Relaxed structures: Pnnm FeP2(010) on Fm-3m PbSe(110)

8 cells of FeP2(010) on 4 of PbSe(110), with [10-2] along [1-1-2]; the film is strained by +4.7% and −4.3% in the plane and +0.5% along its normal. The learned potential PET-MAD placed the film on the substrate, for up to three pairs of terminations. DFT then relaxed up to 6 Å on each side of the interface, with the rest of the substrate held and the rest of the film rigid, and the same atoms of each slab alone.

The interface (64 Fe, 128 P, 44 Pb and 44 Se atoms), relaxed in r2SCAN+rVV10:
280
Lattice="4.3452 6.145 0 -13.0356 6.145 0 0 0 60.48" pbc="T T F"
Se -4.348 2.987 7.646
Se -0.003 2.987 7.646
Se -8.694 9.132 7.646
Se -4.348 9.132 7.646
Pb 0.002 0.197 7.684
Pb -8.689 6.342 7.684
Pb -4.343 6.342 7.684
Pb 0.002 6.342 7.684
Pb -6.521 3.083 9.59
Pb -2.175 3.083 9.59
Pb 2.17 3.083 9.59
Se -10.861 6.138 9.614
Se -6.516 6.138 9.614
Se -2.171 6.138 9.614
Se 2.174 6.138 9.614
Pb -6.521 9.228 9.59
Pb 0.001 0.026 11.998
Se -4.343 3.04 11.999
Se 0.002 3.04 11.999
Pb -8.689 6.171 11.998
Pb -4.344 6.171 11.998
Pb 0.001 6.171 11.998
Se -8.688 9.184 11.999
Se -4.343 9.184 11.999
Pb -6.518 3.072 14.08
Pb -2.173 3.073 14.08
Pb 2.173 3.072 14.08
Se -10.863 6.145 14.08
Se -6.518 6.145 14.08
Se -2.173 6.145 14.08
Se 2.173 6.145 14.08
Pb -6.518 9.217 14.08
Pb 0 0 16.253
Se -4.345 3.072 16.253
Se 0 3.072 16.253
Pb -8.69 6.145 16.253
Pb -4.345 6.145 16.253
Pb 0 6.145 16.253
Se -8.69 9.217 16.253
Se -4.345 9.217 16.253
Pb -6.518 3.072 18.425
Pb -2.173 3.073 18.425
Pb 2.173 3.072 18.425
Se -10.863 6.145 18.425
Se -6.518 6.145 18.425
Se -2.173 6.145 18.425
Se 2.173 6.145 18.425
Pb -6.518 9.217 18.425
Pb 0 0 20.598
Se -4.345 3.072 20.598
Se 0 3.072 20.598
Pb -8.69 6.145 20.598
Pb -4.345 6.145 20.598
Pb 0 6.145 20.598
Se -8.69 9.217 20.598
Se -4.345 9.217 20.598
Pb -6.518 3.072 22.77
Pb -2.173 3.073 22.77
Pb 2.173 3.072 22.77
Se -10.863 6.145 22.77
Se -6.518 6.145 22.77
Se -2.173 6.145 22.77
Se 2.173 6.145 22.77
Pb -6.518 9.217 22.77
Se 0.043 3.049 24.933
Pb -4.401 6.147 24.928
Pb 0.023 6.111 24.881
Se -4.4 9.2 24.93
Pb -8.672 12.265 24.931
Se -4.214 3.045 24.977
Pb -8.708 6.125 24.952
Se -8.758 9.181 25.017
Se -2.192 6.13 26.832
Pb -2.223 3.09 27.144
Se -10.922 6.107 27.115
Pb -10.893 9.155 27.137
Pb -6.494 3.079 27.176
Se -6.683 6.097 27.236
Se 2.293 6.15 27.196
Pb -6.441 9.078 27.236
Pb -4.287 6.082 29.032
Pb -0.086 6.373 29.004
Se -4.324 3.068 29.218
Se -4.23 8.947 29.182
Pb -8.61 12.163 29.261
Se -8.755 9.227 29.402
Pb -8.974 5.805 29.551
Se 0.44 3.416 29.984
P -1.398 1.274 31.528
P -2.281 5.979 31.491
P -5.987 10.023 31.513
P -5.078 5.306 31.62
P 1.275 2.106 31.692
P -7.636 4.649 31.66
P 0.413 6.702 31.673
P -8.729 8.719 31.704
Fe -10.103 7.106 32.326
Fe -5.945 3.417 32.411
Fe -3.304 4.149 32.376
Fe -0.573 4.825 32.385
Fe -12.66 6.375 32.399
Fe -6.749 8.136 32.388
Fe -4.234 8.889 32.355
Fe 2.112 5.562 32.458
P -1.615 2.93 33.047
P -8.065 6.301 33.045
P -2.6 7.596 33.004
P -9.164 10.55 33.007
P -4.272 2.223 33.087
P -10.864 5.247 33.1
P -5.203 6.908 33.108
P 1.12 3.705 33.157
P 0.291 0.988 34.421
P -6.154 4.152 34.419
P -3.431 4.882 34.404
P -0.746 5.619 34.401
P 1.973 6.369 34.436
P -10.024 7.9 34.368
P -7.174 8.726 34.395
P -4.483 9.554 34.394
Fe -1.409 2.14 35.14
Fe -7.881 5.302 35.146
Fe -5.134 6.029 35.148
Fe -2.446 6.77 35.124
Fe 0.244 7.527 35.14
Fe -8.983 9.77 35.105
Fe 1.309 2.893 35.161
Fe -6.26 10.616 35.156
P -3.122 3.273 35.893
P -0.414 4.029 35.898
P 2.329 4.771 35.902
P -9.644 6.357 35.898
P -6.885 7.141 35.903
P -4.171 7.92 35.879
P -1.483 8.662 35.887
P -8.013 11.694 35.895
P -1.206 1.369 37.217
P 1.51 2.138 37.217
P -7.724 4.442 37.217
P -5.008 5.21 37.217
P -2.292 5.978 37.217
P 0.424 6.746 37.217
P -8.81 9.051 37.217
P -6.094 9.819 37.217
Fe -6 3.306 37.971
Fe -3.284 4.074 37.971
Fe -0.569 4.842 37.971
Fe 2.147 5.61 37.971
Fe -12.518 6.379 37.971
Fe -9.802 7.147 37.971
Fe -7.086 7.915 37.971
Fe -4.371 8.683 37.971
P -4.274 2.171 38.721
P -1.559 2.939 38.721
P 1.157 3.707 38.721
P -10.792 5.243 38.721
P -8.077 6.011 38.721
P -5.361 6.779 38.721
P -2.645 7.547 38.721
P -9.163 10.62 38.721
P 0.341 1.018 40.043
P -6.177 4.091 40.043
P -3.461 4.859 40.043
P -0.745 5.627 40.043
P 1.971 6.395 40.043
P -9.979 7.932 40.043
P -7.263 8.7 40.043
P -4.547 9.468 40.043
Fe -1.383 2.155 40.794
Fe 1.333 2.923 40.794
Fe -7.9 5.227 40.794
Fe -5.185 5.995 40.794
Fe -2.469 6.763 40.794
Fe 0.247 7.531 40.794
Fe -8.987 9.836 40.794
Fe -6.271 10.604 40.794
P -3.107 3.29 41.547
P -0.392 4.058 41.547
P 2.324 4.826 41.547
P -9.625 6.362 41.547
P -6.91 7.13 41.547
P -4.194 7.898 41.547
P -1.478 8.666 41.547
P -7.996 11.739 41.547
P -1.206 1.369 42.866
P 1.51 2.138 42.866
P -7.724 4.442 42.866
P -5.008 5.21 42.866
P -2.292 5.978 42.866
P 0.424 6.746 42.866
P -8.81 9.051 42.866
P -6.094 9.819 42.866
Fe -6 3.306 43.62
Fe -3.284 4.074 43.62
Fe -0.569 4.842 43.62
Fe 2.147 5.61 43.62
Fe -12.518 6.379 43.62
Fe -9.802 7.147 43.62
Fe -7.086 7.915 43.62
Fe -4.371 8.683 43.62
P -4.274 2.171 44.37
P -1.559 2.939 44.37
P 1.157 3.707 44.37
P -10.792 5.243 44.37
P -8.077 6.011 44.37
P -5.361 6.779 44.37
P -2.645 7.547 44.37
P -9.163 10.62 44.37
P 0.341 1.018 45.693
P -6.177 4.091 45.693
P -3.461 4.859 45.693
P -0.745 5.627 45.693
P 1.971 6.395 45.693
P -9.979 7.932 45.693
P -7.263 8.7 45.693
P -4.547 9.468 45.693
Fe -1.383 2.155 46.443
Fe 1.333 2.923 46.443
Fe -7.9 5.227 46.443
Fe -5.185 5.995 46.443
Fe -2.469 6.763 46.443
Fe 0.247 7.531 46.443
Fe -8.987 9.836 46.443
Fe -6.271 10.604 46.443
P -3.107 3.29 47.197
P -0.392 4.058 47.197
P 2.324 4.826 47.197
P -9.625 6.362 47.197
P -6.91 7.13 47.197
P -4.194 7.898 47.197
P -1.478 8.666 47.197
P -7.996 11.739 47.197
P -1.204 1.359 48.502
P -7.722 4.432 48.502
P -5.006 5.2 48.502
P -2.291 5.968 48.502
P 0.425 6.736 48.502
P -11.524 8.273 48.502
P -8.808 9.041 48.502
P -6.093 9.809 48.502
Fe -5.999 3.31 49.244
Fe -3.283 4.078 49.244
Fe -0.568 4.846 49.244
Fe 2.148 5.614 49.244
Fe -12.517 6.382 49.244
Fe -9.801 7.151 49.244
Fe -7.085 7.919 49.244
Fe -4.37 8.687 49.244
P -4.27 2.182 49.992
P -1.554 2.95 49.992
P 1.162 3.718 49.992
P -10.787 5.255 49.992
P -8.072 6.023 49.992
P -5.356 6.791 49.992
P -2.64 7.559 49.992
P -9.158 10.631 49.992
P 0.329 1.065 51.328
P -6.189 4.138 51.328
P -3.473 4.906 51.328
P -0.757 5.674 51.328
P 1.958 6.442 51.328
P -9.991 7.979 51.328
P -7.275 8.747 51.328
P -4.559 9.515 51.328
Fe -1.41 2.224 51.978
Fe 1.306 2.992 51.978
Fe -7.928 5.296 51.978
Fe -5.212 6.065 51.978
Fe -2.496 6.833 51.978
Fe 0.22 7.601 51.978
Fe -9.014 9.905 51.978
Fe -6.298 10.673 51.978
P -3.167 3.322 52.85
P -0.451 4.09 52.85
P 2.264 4.859 52.85
P -9.685 6.395 52.85
P -6.969 7.163 52.85
P -4.253 7.931 52.85
P -1.538 8.699 52.85
P -8.056 11.772 52.85

The strained slab of Pnnm FeP2(010) alone (64 Fe and 128 P atoms), relaxed in r2SCAN+rVV10:
192
Lattice="4.3452 6.145 0 -13.0356 6.145 0 0 0 34.56" pbc="T T F"
P -1.289 1.327 6.587
P 1.275 2.069 6.555
P -7.711 4.476 6.582
P -5.036 5.229 6.593
P -2.312 5.971 6.586
P 0.366 6.72 6.597
P -5.949 9.9 6.554
P -8.739 8.604 7.173
Fe -5.963 3.38 7.53
Fe -3.28 4.121 7.532
Fe -0.585 4.861 7.535
Fe 2.094 5.596 7.521
Fe -12.642 6.323 7.541
Fe -10.143 7.075 7.519
Fe -6.749 8.063 7.492
Fe -4.236 8.775 7.543
P -8.078 6.16 8.02
P -4.262 2.151 8.143
P -1.577 2.903 8.147
P 1.124 3.639 8.137
P -9.212 10.564 8.132
P -10.859 5.154 8.178
P -5.199 6.783 8.177
P -2.57 7.538 8.151
P 0.305 0.955 9.517
P -6.146 4.109 9.504
P -3.424 4.842 9.523
P -0.724 5.599 9.517
P 1.968 6.353 9.509
P -10.044 7.836 9.523
P -7.156 8.671 9.512
P -4.475 9.488 9.514
Fe -7.884 5.245 10.247
Fe -8.985 9.73 10.224
Fe -1.389 2.109 10.255
Fe 1.313 2.865 10.254
Fe -5.139 5.976 10.264
Fe -2.434 6.732 10.262
Fe 0.259 7.495 10.256
Fe -6.263 10.556 10.265
P -3.112 3.236 11.003
P -0.404 3.997 11.002
P 2.32 4.746 10.988
P -9.636 6.293 11.017
P -6.884 7.085 11.004
P -4.167 7.866 10.998
P -1.475 8.631 10.989
P -8.006 11.656 10.999
P -1.198 1.331 12.326
P -7.716 4.404 12.326
P -5 5.172 12.326
P -2.284 5.94 12.326
P 0.432 6.708 12.326
P -11.518 8.245 12.326
P -8.802 9.013 12.326
P -6.086 9.781 12.326
Fe -5.992 3.268 13.08
Fe -3.276 4.036 13.08
Fe -0.561 4.804 13.08
Fe 2.155 5.572 13.08
Fe -12.51 6.341 13.08
Fe -9.794 7.109 13.08
Fe -7.078 7.877 13.08
Fe -4.363 8.645 13.08
P -4.266 2.132 13.83
P -1.551 2.901 13.83
P 1.165 3.669 13.83
P -10.784 5.205 13.83
P -8.069 5.973 13.83
P -5.353 6.741 13.83
P -2.637 7.509 13.83
P -9.155 10.582 13.83
P 0.349 0.98 15.152
P -6.169 4.053 15.152
P -3.453 4.821 15.152
P -0.737 5.589 15.152
P 1.979 6.357 15.152
P -9.971 7.894 15.152
P -7.255 8.662 15.152
P -4.539 9.43 15.152
Fe -1.375 2.117 15.902
Fe 1.341 2.885 15.902
Fe -7.892 5.189 15.902
Fe -5.177 5.957 15.902
Fe -2.461 6.725 15.902
Fe 0.255 7.493 15.902
Fe -8.979 9.798 15.902
Fe -6.263 10.566 15.902
P -3.1 3.252 16.656
P -0.384 4.02 16.656
P 2.332 4.788 16.656
P -9.617 6.324 16.656
P -6.902 7.092 16.656
P -4.186 7.86 16.656
P -1.47 8.628 16.656
P -7.988 11.701 16.656
P -1.198 1.331 17.975
P -7.716 4.404 17.975
P -5 5.172 17.975
P -2.284 5.94 17.975
P 0.432 6.708 17.975
P -11.518 8.245 17.975
P -8.802 9.013 17.975
P -6.086 9.781 17.975
Fe -5.992 3.268 18.729
Fe -3.276 4.036 18.729
Fe -0.561 4.804 18.729
Fe 2.155 5.572 18.729
Fe -12.51 6.341 18.729
Fe -9.794 7.109 18.729
Fe -7.078 7.877 18.729
Fe -4.363 8.645 18.729
P -4.266 2.132 19.479
P -1.551 2.901 19.479
P 1.165 3.669 19.479
P -10.784 5.205 19.479
P -8.069 5.973 19.479
P -5.353 6.741 19.479
P -2.637 7.509 19.479
P -9.155 10.582 19.479
P 0.349 0.98 20.801
P -6.169 4.053 20.801
P -3.453 4.821 20.801
P -0.737 5.589 20.801
P 1.979 6.357 20.801
P -9.971 7.894 20.801
P -7.255 8.662 20.801
P -4.539 9.43 20.801
Fe -1.375 2.117 21.551
Fe 1.341 2.885 21.551
Fe -7.892 5.189 21.551
Fe -5.177 5.957 21.551
Fe -2.461 6.725 21.551
Fe 0.255 7.493 21.551
Fe -8.979 9.798 21.551
Fe -6.263 10.566 21.551
P -3.1 3.252 22.305
P -0.384 4.02 22.305
P 2.332 4.788 22.305
P -9.617 6.324 22.305
P -6.902 7.092 22.305
P -4.186 7.86 22.305
P -1.47 8.628 22.305
P -7.988 11.701 22.305
P -1.196 1.321 23.611
P -7.714 4.394 23.611
P -4.998 5.162 23.611
P -2.283 5.93 23.611
P 0.433 6.698 23.611
P -11.516 8.235 23.611
P -8.8 9.003 23.611
P -6.085 9.771 23.611
Fe -5.991 3.272 24.353
Fe -3.275 4.04 24.353
Fe -0.56 4.808 24.353
Fe 2.156 5.576 24.353
Fe -12.509 6.344 24.353
Fe -9.793 7.113 24.353
Fe -7.077 7.881 24.353
Fe -4.362 8.649 24.353
P -4.262 2.144 25.101
P -1.546 2.912 25.101
P 1.17 3.68 25.101
P -10.779 5.216 25.101
P -8.064 5.985 25.101
P -5.348 6.753 25.101
P -2.632 7.521 25.101
P -9.15 10.593 25.101
P 0.337 1.028 26.437
P -6.181 4.1 26.437
P -3.465 4.868 26.437
P -0.749 5.636 26.437
P 1.966 6.404 26.437
P -9.983 7.941 26.437
P -7.267 8.709 26.437
P -4.551 9.477 26.437
Fe -1.402 2.186 27.087
Fe 1.314 2.954 27.087
Fe -7.92 5.258 27.087
Fe -5.204 6.027 27.087
Fe -2.488 6.795 27.087
Fe 0.228 7.563 27.087
Fe -9.006 9.867 27.087
Fe -6.29 10.635 27.087
P -3.159 3.284 27.959
P -0.443 4.052 27.959
P 2.272 4.821 27.959
P -9.677 6.357 27.959
P -6.961 7.125 27.959
P -4.245 7.893 27.959
P -1.53 8.661 27.959
P -8.047 11.734 27.959
